Relaxed structures from a DFT study of a free-standing 1.1 nm thick (111) film of Rh (Fm-3m); 5 atomic layers, with 8 O atoms/nm² adsorbed in an ordered layer on the top face

They can include metastable forms, forms that only their symmetry keeps from distorting, and reference structures, such as a clean host or a free molecule. Many lattices were held, and may come from another functional.

A film (1 O and 10 Rh atoms), relaxed in PBEsol:
11
Lattice="4.0353 2.3298 0 -1.3451 2.3298 0 0 0 23.8" pbc="T T F"
Rh 0.12 3.175 7.641
Rh 2.82 3.181 7.64
Rh -1.213 2.406 9.771
Rh 1.477 2.405 9.769
Rh 0.137 1.632 11.929
Rh 1.489 3.966 11.931
Rh 0.137 3.185 14.129
Rh 2.831 3.187 14.074
Rh -1.232 2.395 16.288
Rh 1.407 2.365 16.363
O 1.496 3.97 17.52

A film (1 O and 10 Rh atoms, net moment 0.5 μB), relaxed in r2SCAN:
11
Lattice="4.0353 2.3298 0 -1.3451 2.3298 0 0 0 23.8" pbc="T T F"
Rh 0.123 3.177 7.588
Rh 2.825 3.184 7.587
Rh -1.214 2.405 9.741
Rh 1.476 2.405 9.742
Rh 0.14 1.634 11.923
Rh 1.493 3.968 11.926
Rh 0.136 3.184 14.149
Rh 2.829 3.186 14.087
Rh -1.231 2.395 16.334
Rh 1.402 2.362 16.411
O 1.492 3.967 17.568

A film (1 O and 10 Rh atoms), relaxed in PBEsol:
11
Lattice="4.0353 2.3298 0 -1.3451 2.3298 0 0 0 23.8" pbc="T T F"
Rh 0.002 3.107 7.576
Rh 2.686 3.103 7.576
Rh -1.343 2.331 9.708
Rh 1.353 2.334 9.704
Rh -0.002 1.552 11.859
Rh 1.342 3.88 11.882
Rh -0.003 3.104 14.001
Rh 2.686 3.103 14.071
Rh -1.33 2.338 16.217
Rh 1.423 2.374 16.31
O -0.033 3.087 17.447

A film (1 O and 10 Rh atoms), relaxed in r2SCAN:
11
Lattice="4.0353 2.3298 0 -1.3451 2.3298 0 0 0 23.8" pbc="T T F"
Rh 0.002 3.107 7.52
Rh 2.686 3.103 7.524
Rh -1.344 2.33 9.683
Rh 1.352 2.333 9.673
Rh -0.004 1.55 11.846
Rh 1.339 3.879 11.874
Rh -0.007 3.102 14.014
Rh 2.681 3.101 14.091
Rh -1.324 2.342 16.257
Rh 1.429 2.378 16.365
O -0.029 3.089 17.503
